Relaxed crystal structures

ThRu4B4 (P42/n), no spin, relaxed in r2SCAN:
{"group": "P4_2/n", "origin": 2, "cell": {"a": 7.51, "c": 4.004}, "sites": [["Th", "2b", 0.25, 0.25, 0.75], ["Ru", "8g", 0.6063, 0.1411, 0.142], ["B", "8g", 0.5857, 0.0368, 0.6412]]}

ThTc2Ru2B4 (P-4), relaxed in r2SCAN:
{"group": "P-4", "cell": {"a": 7.531, "c": 4.048}, "sites": [["Th", "1b", 0, 0, 0.5], ["Th", "1c", 0.5, 0.5, 0], ["Ru", "4h", 0.3544, 0.8944, 0.8864], ["Tc", "4h", 0.1423, 0.6065, 0.61], ["B", "4h", 0.3324, 0.7884, 0.3862], ["B", "4h", 0.1678, 0.7148, 0.1089]]}

Th2Rh9B6 (P6/mmm), relaxed in r2SCAN:
{"group": "P6/mmm", "cell": {"a": 5.606, "c": 8.609}, "sites": [["Th", "2e", 0, 0, 0.2083], ["Rh", "3f", 0.5, 0, 0], ["Rh", "6i", 0.5, 0, 0.3376], ["B", "4h", "1/3", "2/3", 0.167], ["B", "2d", "1/3", "2/3", 0.5]]}

Th2Ru9B6 (P6/mmm), no spin, relaxed in r2SCAN:
{"group": "P6/mmm", "cell": {"a": 5.597, "c": 8.654}, "sites": [["Th", "2e", 0, 0, 0.2118], ["Ru", "3f", 0.5, 0, 0], ["Ru", "6i", 0.5, 0, 0.3371], ["B", "4h", "1/3", "2/3", 0.167], ["B", "2d", "1/3", "2/3", 0.5]]}

ThTc2Ru2B4 (P42), no spin, relaxed in r2SCAN:
{"group": "P4_2", "cell": {"a": 7.53, "c": 4.05}, "sites": [["Th", "2c", 0, 0.5, 0.25], ["Ru", "4d", 0.8595, 0.8916, 0.1078], ["Tc", "4d", 0.6463, 0.6062, 0.8313], ["B", "4d", 0.833, 0.7889, 0.6083], ["B", "4d", 0.6664, 0.7174, 0.331]]}

ThTc2Ru2B4 (P2/c), no spin, relaxed in r2SCAN:
{"group": "P2/n", "cell": {"a": 7.481, "b": 4.05, "c": 7.586, "beta": 89.71}, "sites": [["Th", "2e", 0.25, 0.8148, 0.25], ["Ru", "4g", 0.1422, 0.1366, 0.6071], ["Tc", "4g", 0.8942, 0.3644, 0.1435], ["B", "4g", 0.0279, 0.6378, 0.5874], ["B", "4g", 0.9217, 0.8634, 0.0433]]}

ThTc2Ru2B4 (P42), relaxed in r2SCAN:
{"group": "P4_2", "cell": {"a": 7.529, "c": 4.051}, "sites": [["Th", "2c", 0, 0.5, 0.25], ["Ru", "4d", 0.8595, 0.8916, 0.1083], ["Tc", "4d", 0.6462, 0.6062, 0.8316], ["B", "4d", 0.833, 0.7889, 0.6087], ["B", "4d", 0.6664, 0.7173, 0.3313]]}

ThMoB4 (Cmmm), relaxed in PBEsol:
{"group": "Cmmm", "cell": {"a": 7.459, "b": 9.574, "c": 3.737}, "sites": [["Th", "4i", 0, 0.3019, 0], ["Mo", "4g", 0.1715, 0, 0], ["B", "4j", 0, 0.09, 0.5], ["B", "4h", 0.3714, 0, 0.5], ["B", "8q", 0.2215, 0.156, 0.5]]}

ThTc2Ru2B4 (P42), relaxed in PBEsol:
{"group": "P4_2", "cell": {"a": 7.467, "c": 4.049}, "sites": [["Th", "2c", 0, 0.5, 0.25], ["Ru", "4d", 0.861, 0.8896, 0.1096], ["Tc", "4d", 0.6445, 0.608, 0.8343], ["B", "4d", 0.8334, 0.7906, 0.6099], ["B", "4d", 0.6674, 0.7143, 0.3342]]}
